Relaxed surfaces of OSc2Li2 (Fd-3m)

Miller indices refer to the conventional cell with roughly a = 9.3 Å. A slab's termination, or an adsorbate's site, needn't be the most stable one. Unless it was free, the lattice is the bulk crystal's, which may come from another functional.

A (111) slab (8 Li, 4 O and 8 Sc atoms, net moment 3.6 μB), relaxed in r2SCAN+rVV10 with the first 10 atoms held:
20
Lattice="6.6587 0 0 -3.3293 5.7666 0 0 0 23.7348" pbc="T T F"
Li 0 1.922 10.848
Li 3.329 1.922 10.848
Sc -1.665 4.805 10.848
Li 1.665 4.805 10.848
O -1.665 4.805 12.887
Sc 1.665 0.961 13.566
Li 4.994 0.961 13.566
Sc 0 3.844 13.566
Sc 3.329 3.844 13.566
O 1.665 2.883 14.246
O 4.994 0.961 7.552
Sc 3.387 0.033 8.267
Sc 6.601 0.033 8.267
Sc 4.994 2.816 8.267
Li 1.665 2.883 8.687
O -1.665 4.805 8.664
Li -1.665 2.89 16.132
Li -3.323 5.763 16.132
Li -0.006 5.763 16.132
Sc 1.665 2.883 16.198

A (110) slab (16 Li, 8 O and 16 Sc atoms, net moment 7.2 μB), relaxed in r2SCAN+rVV10 with the first 20 atoms held:
40
Lattice="6.6587 0 0 0 9.4168 0 0 0 26.5527" pbc="T T F"
Sc 1.665 2.354 10.779
Li 4.994 2.354 10.779
Li 1.665 7.063 10.779
Sc 4.994 7.063 10.779
Sc 0 0 12.444
Sc 3.329 0 12.444
O 1.665 1.177 12.444
Li 0 4.708 12.444
Li 3.329 4.708 12.444
O 4.994 8.24 12.444
Sc 1.665 2.354 14.109
Li 4.994 2.354 14.109
Li 1.665 7.063 14.109
Sc 4.994 7.063 14.109
Li 0 0 15.773
Li 3.329 0 15.773
O 1.665 3.531 15.773
Sc 0 4.708 15.773
Sc 3.329 4.708 15.773
O 4.994 5.885 15.773
Sc 1.665 1.973 7.733
Sc 4.994 7.443 7.733
Li 4.994 1.915 7.84
Li 1.665 7.502 7.84
O 1.665 3.515 8.973
O 4.994 5.902 8.973
Sc 0 4.708 9.077
Sc 3.329 4.708 9.077
Li 0 0 9.36
Li 3.329 0 9.36
Li 4.994 1.933 16.813
Li 1.665 7.484 16.813
Sc 1.665 2.435 17.541
Sc 4.994 6.981 17.541
Li 4.994 3.721 18.679
Li 1.665 5.696 18.679
Sc 0 0 18.807
Sc 3.329 0 18.807
O 1.665 1.088 19.051
O 4.994 8.328 19.051

A (331) slab (20 Li, 10 O and 20 Sc atoms, net moment 9.2 μB), relaxed in r2SCAN+rVV10 with the first 16 atoms held:
50
Lattice="6.6587 0 0 3.3293 14.5122 0 0 0 25.7018" pbc="T T F"
O 1.665 4.201 10.961
Li 3.329 0.764 11.771
Li 6.659 0.764 11.771
Sc 4.994 8.02 11.771
Li 8.323 8.02 11.771
O 8.323 11.839 12.581
Sc 1.665 3.437 12.851
Li 4.994 3.437 12.851
Sc 3.329 10.693 12.851
Sc 6.659 10.693 12.851
O 4.994 9.548 13.121
Li 3.329 6.11 13.931
Li 6.659 6.11 13.931
Li 4.994 13.367 13.931
Sc 8.323 13.367 13.931
O 1.665 2.673 14.741
Li 3.454 4.492 7.629
Li 6.534 4.492 7.629
O 1.665 1.084 8.33
Li 1.665 7.136 8.633
Sc 4.994 7.205 8.576
Sc 3.337 0.065 8.707
Sc 6.651 0.065 8.707
O 8.323 13.466 8.847
Sc 1.665 2.667 9.582
Li 3.417 9.929 9.685
Li 6.571 9.929 9.685
Li 4.994 2.656 9.787
O 4.994 6.5 10.405
Sc 8.323 12.572 10.644
Sc 3.331 5.328 10.678
Sc 6.657 5.328 10.678
Li 4.994 12.735 10.854
Li 8.323 8.73 14.869
Sc 3.325 1.493 15.003
Sc 6.663 1.493 15.003
Sc 4.994 8.789 15.027
O 4.994 0.386 15.439
Li 4.994 4.435 15.686
Li 3.408 11.483 15.793
Li 6.58 11.483 15.793
Sc 1.665 4.274 16.045
Sc 3.281 6.975 17.048
Sc 6.707 6.975 17.048
Li 4.994 13.705 16.969
Sc 8.323 13.679 16.993
O 4.994 8.123 17.144
O 1.665 5.836 17.289
Li 8.323 9.932 17.446
Sc 4.994 9.96 17.847

A (311) slab (16 Li, 8 O and 16 Sc atoms, net moment 9.8 μB), relaxed in r2SCAN+rVV10 with the first 14 atoms held:
40
Lattice="6.6587 0 0 -3.3293 11.0421 0 0 0 26.257" pbc="T T F"
Sc 1.665 0.502 11.709
Li 4.994 0.502 11.709
Sc 0 6.023 11.709
Sc 3.329 6.023 11.709
O 1.665 5.521 12.774
Sc 1.665 3.513 13.129
Li 4.994 3.513 13.129
Li 0 9.034 13.129
Li 3.329 9.034 13.129
O 1.665 1.506 13.483
Sc 0 1.004 14.548
Sc 3.329 1.004 14.548
Li -1.665 6.525 14.548
Sc 1.665 6.525 14.548
O 5.009 0.429 7.843
Li 1.707 2.405 7.878
Sc 5.042 2.374 7.873
Li 1.664 7.594 8.732
Sc 4.954 5.504 8.872
Sc 0.066 10.876 8.88
Sc 3.294 10.855 8.871
Li 1.641 4.761 9.214
O -1.651 10.494 9.922
Sc -1.652 8.515 10.418
Li -0.15 2.892 10.49
Li 3.483 2.906 10.468
O -1.663 6.48 10.598
Li 1.674 8.865 10.961
Li -1.626 9.186 15.508
O 4.975 0.494 15.63
Li 3.561 4.041 15.649
Li -0.197 4.256 15.932
Sc 1.82 9.531 15.884
O 1.861 7.543 16.421
Li 1.677 2.185 17.082
Sc 3.482 6.774 17.23
Sc -0.028 7.495 17.221
Sc 5.016 1.547 17.275
O -1.863 8.206 17.419
Li -1.958 10.05 17.846
